Relaxed structures from a DFT study of gaseous CoCl2(SMe2); name: dichloro(dimethyl sulfide)cobalt

They can include metastable forms and fragments. An ion may have rearranged or come apart. Learned potentials proposed many of the starting structures.

The neutral form of CoCl2(SMe2) (2 C, 2 Cl, 1 Co, 6 H and 1 S atoms, quartet), relaxed in ωB97X-D3(BJ):
12
pbc="F F F"
Co -2.105 0.296 0.411
Cl -2.252 0.448 2.562
Cl -2.876 -0.316 -1.507
C 0.58 0.106 -1.527
S 0.163 0.889 0.036
C 1.014 -0.179 1.207
H 0.278 -0.94 -1.523
H 0.023 0.629 -2.303
H 1.651 0.204 -1.704
H 0.72 -1.218 1.064
H 0.713 0.146 2.202
H 2.091 -0.066 1.082

The cation of CoCl2(SMe2) (2 C, 2 Cl, 1 Co, 6 H and 1 S atoms, charge +1, quintet), relaxed in ωB97X-D3(BJ):
12
pbc="F F F"
Co -2.021 0.532 -0.505
Cl -2.215 0.005 -2.474
Cl -3.099 0.295 1.221
C 1.118 -0.166 -1.174
S 0.235 0.87 0.003
C 0.481 -0.006 1.557
H 0.746 -1.189 -1.145
H 0.972 0.266 -2.163
H 2.175 -0.131 -0.909
H 0.134 -1.035 1.48
H -0.075 0.53 2.325
H 1.547 0.027 1.783

The anion of CoCl2(SMe2) (2 C, 2 Cl, 1 Co, 6 H and 1 S atoms, charge -1, triplet), relaxed in ωB97X-D3(BJ):
12
pbc="F F F"
Co -2.079 0.261 0.535
Cl -3.007 0.709 -1.481
Cl -2.112 -0.557 2.647
C 0.526 0.384 -1.467
S 0.141 0.826 0.232
C 1.077 -0.44 1.1
H 0.263 -0.66 -1.646
H -0.115 1.003 -2.095
H 1.58 0.561 -1.695
H 0.778 -1.428 0.745
H 0.795 -0.362 2.15
H 2.153 -0.296 0.975

The neutral form of CoCl(SMe2) (2 C, 1 Cl, 1 Co, 6 H and 1 S atoms, triplet), relaxed in ωB97X-D3(BJ):
11
pbc="F F F"
Co 0.719 0.879 1.902
Cl 2.005 1.55 3.454
C -0.187 0.973 -1.195
S -0.759 0.244 0.353
C -0.423 -1.498 0.033
H -0.811 0.612 -2.013
H 0.859 0.73 -1.378
H -0.298 2.053 -1.103
H -1.048 -1.839 -0.793
H -0.686 -2.048 0.936
H 0.63 -1.658 -0.196

The cation of CoCl(SMe2) (2 C, 1 Cl, 1 Co, 6 H and 1 S atoms, charge +1, quartet), relaxed in ωB97X-D3(BJ):
11
pbc="F F F"
Co -0.612 1.432 1.678
Cl 0.601 2.06 3.239
C 0.422 0.719 -1.312
S -0.919 0.203 -0.219
C -0.431 -1.473 0.246
H 0.389 0.083 -2.197
H 1.387 0.635 -0.814
H 0.229 1.751 -1.606
H -0.455 -2.084 -0.656
H -1.172 -1.847 0.952
H 0.563 -1.481 0.689

The anion of CoCl(SMe2) (2 C, 1 Cl, 1 Co, 6 H and 1 S atoms, charge -1, quartet), relaxed in ωB97X-D3(BJ):
11
pbc="F F F"
Co 0.96 0.317 3.066
Cl 1.716 0.221 5.12
C -1.628 0.886 -2.288
S 0.14 0.511 1.04
C 0.82 -0.922 0.136
H -2.431 0.196 -2.513
H -1.222 0.949 -1.285
H -1.227 1.504 -3.082
H 0.435 -0.913 -0.888
H 0.526 -1.864 0.603
H 1.91 -0.884 0.091
